Relaxed surfaces of ZnWFe2 (Fm-3m)

Miller indices refer to the conventional cell with roughly a = 5.8 Å. A slab's termination, or an adsorbate's site, needn't be the most stable one. Unless it was free, the lattice is the bulk crystal's, which may come from another functional.

A (110) slab (12 Fe, 6 W and 6 Zn atoms), relaxed in r2SCAN:
24
Lattice="4.201 0 0 0 5.8679 0 0 0 25.2425" pbc="T T F"
Fe 0 1.472 7.337
Zn 2.101 2.934 7.335
Fe 0 4.395 7.336
W 2.101 -0.001 7.538
Zn 0 0 9.488
Fe 2.101 1.474 9.478
W 0 2.934 9.451
Fe 2.101 4.394 9.478
W 2.101 0 11.578
Fe 0 1.478 11.565
Zn 2.101 2.934 11.589
Fe 0 4.39 11.565
Zn 0 0 13.654
Fe 2.101 1.455 13.677
W 0 2.934 13.665
Fe 2.101 4.412 13.677
W 2.101 0 15.792
Fe 0 1.46 15.764
Zn 2.101 2.934 15.754
Fe 0 4.408 15.764
W 0 2.935 17.704
Zn 0 0 17.908
Fe 2.101 1.462 17.905
Fe 2.101 4.407 17.906

A (111) slab (16 Fe, 8 W and 8 Zn atoms), relaxed in r2SCAN with the first 12 atoms held:
32
Lattice="4.201 0 0 0 7.2167 0 0 0 27.5494" pbc="T T F"
Fe 0 2.356 11.64
Fe 2.101 5.964 11.64
W 2.101 3.548 12.494
W 0 7.157 12.494
Fe 2.101 1.133 13.348
Fe 0 4.741 13.348
Zn 0 2.326 14.202
Zn 2.101 5.934 14.202
Fe 2.101 3.518 15.056
Fe 0 7.127 15.056
W 2.101 1.103 15.91
W 0 4.711 15.91
Zn 2.101 3.577 7.514
Zn 0 7.185 7.514
Fe 2.101 1.16 8.259
Fe 0 4.768 8.259
W 0 2.387 9.031
W 2.101 5.996 9.031
Fe 2.101 3.576 9.974
Fe 0 7.185 9.974
Zn 2.101 1.162 10.812
Zn 0 4.77 10.812
Fe 0 2.293 16.77
Fe 2.101 5.902 16.77
Zn 2.101 3.494 17.59
Zn 0 7.103 17.59
Fe 2.101 1.071 18.57
Fe 0 4.679 18.57
W 0 2.295 19.206
W 2.101 5.903 19.206
Fe 2.101 3.471 20.168
Fe 0 7.079 20.168

A (331) slab (32 Fe, 16 W and 16 Zn atoms, net moment 1.3 μB), relaxed in r2SCAN:
64
Lattice="4.201 0 0 0 18.098 0 0 0 25.6367" pbc="T T F"
Zn 0 0.095 7.524
Fe 2.101 1.515 7.716
Fe 0 10.453 7.762
W 0 2.873 8.243
W 2.101 11.928 8.25
Fe 2.101 4.325 8.385
Fe 0 13.359 8.365
Zn 0 5.738 8.71
Zn 2.101 14.778 8.667
Fe 2.101 7.131 9.012
Fe 0 16.151 9.031
W 2.101 17.615 9.36
W 0 8.525 9.506
Fe 2.101 9.935 9.635
Fe 0 0.98 9.815
Zn 2.101 2.395 10.148
Zn 0 11.403 10.135
Fe 2.101 12.84 10.427
Fe 0 3.818 10.472
W 2.101 5.24 10.771
W 0 14.267 10.758
Fe 2.101 15.701 11.073
Fe 0 6.644 11.151
Zn 2.101 8.072 11.457
Zn 0 17.118 11.456
Fe 2.101 0.435 11.774
Fe 0 9.48 11.791
W 2.101 10.927 12.121
W 0 1.891 12.176
Fe 2.101 3.326 12.51
Fe 0 12.351 12.482
Zn 2.101 13.785 12.786
Zn 0 4.729 12.85
Fe 0 15.188 13.127
Fe 2.101 6.163 13.154
W 0 7.587 13.515
W 2.101 16.623 13.46
Fe 2.101 9.033 13.846
Fe 0 18.078 13.863
Zn 2.101 1.396 14.18
Zn 0 10.442 14.179
Fe 2.101 11.87 14.485
Fe 0 2.813 14.564
W 2.101 4.247 14.878
W 0 13.274 14.865
Fe 0 5.674 15.21
Fe 2.101 14.696 15.165
Zn 2.101 7.111 15.501
Zn 0 16.119 15.488
Fe 2.101 17.534 15.822
Fe 0 8.579 16.002
W 2.101 9.989 16.13
W 0 0.899 16.277
Fe 2.101 2.363 16.605
Fe 0 11.383 16.625
Zn 2.101 12.776 16.927
Zn 0 3.736 16.97
Fe 2.101 5.155 17.271
Fe 0 14.189 17.251
W 0 6.586 17.387
W 2.101 15.641 17.393
Fe 2.101 8.061 17.875
Fe 0 16.999 17.92
Zn 2.101 0.321 18.112

A (210) slab (32 Fe, 16 W and 16 Zn atoms), relaxed in r2SCAN:
64
Lattice="5.9411 0 0 0 13.1539 0 0 0 25.3412" pbc="T T F"
Zn 0 10.538 7.448
W 2.971 10.536 7.572
Fe 1.564 8.556 8.017
Fe 4.377 8.556 8.017
Fe 1.404 1.956 8.114
Fe 4.537 1.956 8.114
Zn 0 6.533 8.64
Zn 2.971 13.127 8.615
W 2.971 6.542 8.812
W 0 13.091 8.761
Fe 1.542 4.509 9.239
Fe 4.399 4.509 9.239
Fe 1.508 11.147 9.367
Fe 4.433 11.147 9.367
W 0 9.142 10.012
W 2.971 2.535 10.059
Zn 0 2.584 10.11
Zn 2.971 9.16 10.071
Fe 1.463 0.552 10.68
Fe 4.478 0.552 10.68
Fe 1.492 7.16 10.656
Fe 4.45 7.16 10.656
W 0 5.17 11.274
Zn 2.971 5.162 11.33
Zn 0 11.73 11.375
W 2.971 11.759 11.374
Fe 1.499 3.206 12.045
Fe 4.442 3.206 12.045
Fe 1.479 9.758 11.997
Fe 4.463 9.758 11.997
W 0 1.219 12.673
Zn 2.971 1.217 12.678
Zn 0 7.78 12.664
W 2.971 7.778 12.668
Fe 1.471 5.791 13.296
Fe 4.47 5.791 13.296
Fe 1.492 12.393 13.344
Fe 4.449 12.393 13.344
Zn 0 3.835 14.012
W 0 10.392 13.967
Zn 2.971 10.421 13.966
W 2.971 3.827 14.067
Fe 1.479 1.837 14.685
Fe 4.462 1.837 14.685
Fe 1.508 8.445 14.661
Fe 4.433 8.445 14.661
Zn 2.971 6.413 15.232
W 0 6.462 15.282
Zn 0 12.991 15.27
W 2.971 13.01 15.329
Fe 1.463 11.004 15.974
Fe 4.478 11.004 15.974
Fe 1.428 4.489 16.102
Fe 4.513 4.489 16.102
W 0 2.455 16.529
W 2.971 9.06 16.58
Zn 2.971 2.464 16.701
Zn 0 9.024 16.726
Fe 1.566 7.041 17.228
Fe 4.375 7.041 17.228
Fe 1.407 0.441 17.324
Fe 4.534 0.441 17.324
W 0 11.615 17.769
Zn 2.971 11.613 17.893
